Relaxed structures: Pnnm FeSe2(010) on Fddd RuAl2(111)

4 cells of FeSe2(010) on 3 of RuAl2(111), with [101] along [01-1]; the film is strained by +1.3% and −3.0% in the plane and +0.2% along its normal. The learned potential PET-MAD placed the film on the substrate, for up to three pairs of terminations. DFT then relaxed up to 6 Å on each side of the interface, with the rest of the substrate held and the rest of the film rigid, and the same atoms of each slab alone.

The interface (72 Al, 32 Fe, 36 Ru and 64 Se atoms), relaxed in r2SCAN+rVV10:
204
Lattice="-3.4287 4.8304 0 -10.4401 -4.8304 0 0 0 57.6" pbc="T T F"
Al -12.38 -1.889 6.539
Al -7.757 -1.889 6.539
Al -6.562 2.941 6.539
Al -9.874 0.2 7.16
Al -5.251 0.2 7.16
Al -0.628 0.2 7.16
Ru -10.103 -2.287 7.588
Ru -5.48 -2.287 7.588
Ru -4.286 2.543 7.588
Ru -12.385 -0.363 8.558
Ru -7.762 -0.363 8.558
Ru -3.14 -0.363 8.558
Al -7.78 -2.968 8.808
Al -6.586 1.862 8.808
Al -1.963 1.862 8.808
Al -10.109 -0.879 9.663
Al -5.486 -0.879 9.663
Al -4.292 3.951 9.663
Al -10.071 -3.453 10.033
Al -8.877 1.378 10.033
Al -4.254 1.378 10.033
Al -12.391 -1.472 10.934
Al -7.768 -1.472 10.934
Al -6.574 3.358 10.934
Ru -11.246 0.806 11.27
Ru -6.623 0.806 11.27
Ru -2.001 0.806 11.27
Ru -10.132 -2.032 12.164
Ru -5.509 -2.032 12.164
Ru -4.315 2.799 12.164
Al -10.186 -4.581 12.455
Al -8.992 0.249 12.455
Al -4.369 0.249 12.455
Al -7.875 -2.59 13.373
Al -6.681 2.241 13.373
Al -2.058 2.241 13.373
Al -11.272 -0.33 13.71
Al -6.649 -0.33 13.71
Al -2.026 -0.33 13.71
Al -10.155 -3.169 14.629
Al -8.96 1.661 14.629
Al -4.337 1.661 14.629
Ru -9.015 -0.888 14.92
Ru -4.392 -0.888 14.92
Ru -3.198 3.942 14.92
Ru -11.326 1.103 15.839
Ru -6.703 1.103 15.839
Ru -2.08 1.103 15.839
Al -11.381 -1.446 16.129
Al -6.758 -1.446 16.129
Al -5.564 3.384 16.129
Al -10.263 -4.285 17.048
Al -9.069 0.545 17.048
Al -4.446 0.545 17.048
Al -9.037 -2.025 17.385
Al -4.414 -2.025 17.385
Al -3.22 2.805 17.385
Al -11.349 -0.034 18.304
Al -6.726 -0.034 18.304
Al -2.103 -0.034 18.304
Ru -11.403 -2.583 18.595
Ru -6.78 -2.583 18.595
Ru -5.586 2.247 18.595
Ru -9.092 -0.592 19.513
Ru -4.469 -0.592 19.513
Ru -3.275 4.239 19.513
Al -9.146 -3.141 19.804
Al -7.952 1.689 19.804
Al -3.329 1.689 19.804
Al -11.458 -1.15 20.723
Al -6.835 -1.15 20.723
Al -5.64 3.68 20.723
Al -10.232 1.11 21.06
Al -5.609 1.11 21.06
Al -0.986 1.11 21.06
Al -9.114 -1.729 21.979
Al -4.492 -1.729 21.979
Al -3.297 3.101 21.979
Ru -12.598 0.552 22.27
Ru -7.975 0.552 22.27
Ru -3.352 0.552 22.27
Ru -11.474 -2.285 23.155
Ru -6.842 -2.275 23.191
Ru -5.671 2.535 23.185
Al -10.321 0.013 23.495
Al -5.705 0.007 23.515
Al -1.12 0.004 23.468
Al -9.22 -2.834 24.372
Al -8.012 1.973 24.421
Al -3.414 1.958 24.407
Al -12.642 -0.586 24.625
Al -7.982 -0.59 24.756
Al -3.365 -0.606 24.769
Al -1.072 1.43 25.644
Al -10.322 1.456 25.699
Al -5.656 1.419 25.753
Ru -4.512 3.715 25.834
Ru -10.379 -1.114 25.858
Ru -5.696 -1.132 25.958
Ru -9.214 -3.944 26.705
Ru -3.372 0.811 26.905
Ru -7.96 0.856 26.91
Al -2.339 3.236 27.028
Al -8.249 -1.609 27.187
Al -6.779 3.193 27.26
Al -10.616 -0.012 28.002
Al -1.01 0.034 27.964
Al -5.728 0.048 28.172
Se -9.119 1.894 28.938
Se -2.308 1.978 29.08
Se -9.142 -2.86 29.178
Se -5.784 2.392 29.437
Fe -7.436 0.9 30.133
Fe -4.06 0.948 30.127
Fe -10.934 -4.002 30.16
Fe -10.879 0.767 30.225
Se -5.736 -0.488 30.783
Se -9.154 -0.487 30.879
Se -12.653 -0.42 30.919
Se -2.3 -0.414 30.916
Se -10.974 -2.871 32.204
Se -7.477 -2.89 32.219
Se -7.457 1.92 32.203
Se -4.003 1.955 32.204
Fe -12.693 -1.51 32.978
Fe -9.208 -1.524 32.97
Fe -5.747 -1.53 32.97
Fe -5.731 3.332 32.99
Se -10.94 -0.111 33.739
Se -7.468 -0.118 33.727
Se -4.03 -0.108 33.733
Se -0.552 -0.101 33.738
Se -9.238 -2.535 35.103
Se -5.771 -2.535 35.103
Se -5.732 2.295 35.103
Se -2.265 2.295 35.103
Fe -10.978 -3.928 35.857
Fe -10.94 0.903 35.857
Fe -7.473 0.903 35.857
Fe -4.005 0.903 35.857
Se -12.68 -0.49 36.61
Se -9.212 -0.49 36.61
Se -5.745 -0.49 36.61
Se -2.278 -0.49 36.61
Se -10.965 -2.905 37.983
Se -7.498 -2.905 37.983
Se -7.459 1.925 37.983
Se -3.992 1.925 37.983
Fe -12.692 -1.512 38.735
Fe -9.225 -1.512 38.735
Fe -5.758 -1.512 38.735
Fe -5.72 3.318 38.735
Se -10.952 -0.12 39.49
Se -7.485 -0.12 39.49
Se -4.018 -0.12 39.49
Se -0.551 -0.12 39.49
Se -9.238 -2.535 40.861
Se -5.771 -2.535 40.861
Se -5.732 2.295 40.861
Se -2.265 2.295 40.861
Fe -10.978 -3.928 41.615
Fe -10.94 0.903 41.615
Fe -7.473 0.903 41.615
Fe -4.005 0.903 41.615
Se -12.68 -0.49 42.367
Se -9.212 -0.49 42.367
Se -5.745 -0.49 42.367
Se -2.278 -0.49 42.367
Se -10.965 -2.905 43.741
Se -7.498 -2.905 43.741
Se -7.459 1.925 43.741
Se -3.992 1.925 43.741
Fe -12.692 -1.512 44.493
Fe -9.225 -1.512 44.493
Fe -5.758 -1.512 44.493
Fe -5.72 3.318 44.493
Se -10.952 -0.12 45.247
Se -7.485 -0.12 45.247
Se -4.018 -0.12 45.247
Se -0.551 -0.12 45.247
Se -9.241 -2.532 46.614
Se -5.774 -2.532 46.614
Se -5.735 2.298 46.614
Se -2.268 2.298 46.614
Fe -10.98 -3.936 47.366
Fe -10.942 0.894 47.366
Fe -7.475 0.894 47.366
Fe -4.008 0.894 47.366
Se -12.681 -0.477 48.122
Se -9.214 -0.477 48.122
Se -5.747 -0.477 48.122
Se -2.279 -0.477 48.122
Se -10.967 -2.912 49.554
Se -7.5 -2.912 49.554
Se -7.461 1.918 49.554
Se -3.994 1.918 49.554
Fe -12.693 -1.418 50.123
Fe -9.226 -1.418 50.123
Fe -5.758 -1.418 50.123
Fe -5.72 3.412 50.123
Se -10.956 -0.144 51.056
Se -7.488 -0.144 51.056
Se -4.021 -0.144 51.056
Se -0.554 -0.144 51.056

The strained slab of Pnnm FeSe2(010) alone (32 Fe and 64 Se atoms), relaxed in r2SCAN+rVV10:
96
Lattice="-3.4287 4.8304 0 -10.4401 -4.8304 0 0 0 35.84" pbc="T T F"
Se -9.249 -2.623 7.034
Se -5.782 -2.623 7.034
Se -5.744 2.207 7.034
Se -2.277 2.207 7.034
Fe -10.985 -3.892 7.954
Fe -10.947 0.939 7.954
Fe -7.479 0.939 7.954
Fe -4.012 0.939 7.954
Se -12.686 -0.523 8.558
Se -9.219 -0.523 8.558
Se -5.752 -0.524 8.558
Se -2.285 -0.523 8.558
Se -10.972 -2.932 9.975
Se -7.504 -2.932 9.975
Se -7.466 1.899 9.975
Se -3.999 1.899 9.975
Fe -12.699 -1.553 10.723
Fe -9.232 -1.553 10.723
Fe -5.764 -1.552 10.723
Fe -5.726 3.278 10.723
Se -10.958 -0.153 11.479
Se -7.491 -0.153 11.479
Se -4.024 -0.153 11.479
Se -0.557 -0.153 11.479
Se -9.244 -2.567 12.847
Se -5.777 -2.567 12.847
Se -5.739 2.263 12.847
Se -2.271 2.263 12.847
Fe -10.985 -3.96 13.602
Fe -10.946 0.871 13.602
Fe -7.479 0.871 13.602
Fe -4.012 0.871 13.602
Se -12.686 -0.522 14.354
Se -9.219 -0.522 14.354
Se -5.751 -0.522 14.354
Se -2.284 -0.522 14.354
Se -10.972 -2.937 15.728
Se -7.504 -2.937 15.728
Se -7.466 1.893 15.728
Se -3.999 1.893 15.728
Fe -12.699 -1.545 16.48
Fe -9.232 -1.545 16.48
Fe -5.764 -1.545 16.48
Fe -5.726 3.286 16.48
Se -10.959 -0.152 17.234
Se -7.491 -0.152 17.234
Se -4.024 -0.152 17.234
Se -0.557 -0.152 17.234
Se -9.244 -2.567 18.605
Se -5.777 -2.567 18.605
Se -5.739 2.263 18.605
Se -2.271 2.263 18.605
Fe -10.985 -3.96 19.36
Fe -10.946 0.871 19.36
Fe -7.479 0.871 19.36
Fe -4.012 0.871 19.36
Se -12.686 -0.522 20.112
Se -9.219 -0.522 20.112
Se -5.751 -0.522 20.112
Se -2.284 -0.522 20.112
Se -10.972 -2.937 21.485
Se -7.504 -2.937 21.485
Se -7.466 1.893 21.485
Se -3.999 1.893 21.485
Fe -12.699 -1.545 22.238
Fe -9.232 -1.545 22.238
Fe -5.764 -1.545 22.238
Fe -5.726 3.286 22.238
Se -10.959 -0.152 22.992
Se -7.491 -0.152 22.992
Se -4.024 -0.152 22.992
Se -0.557 -0.152 22.992
Se -9.247 -2.564 24.359
Se -5.78 -2.564 24.359
Se -5.741 2.266 24.359
Se -2.274 2.266 24.359
Fe -10.987 -3.968 25.11
Fe -10.948 0.862 25.11
Fe -7.481 0.862 25.11
Fe -4.014 0.862 25.11
Se -12.687 -0.509 25.867
Se -9.22 -0.509 25.867
Se -5.753 -0.509 25.867
Se -2.286 -0.509 25.867
Se -10.973 -2.944 27.299
Se -7.506 -2.944 27.299
Se -7.468 1.886 27.299
Se -4 1.886 27.299
Fe -12.699 -1.45 27.867
Fe -9.232 -1.45 27.867
Fe -5.765 -1.45 27.867
Fe -5.726 3.38 27.867
Se -10.962 -0.176 28.8
Se -7.495 -0.176 28.8
Se -4.028 -0.176 28.8
Se -0.56 -0.176 28.8
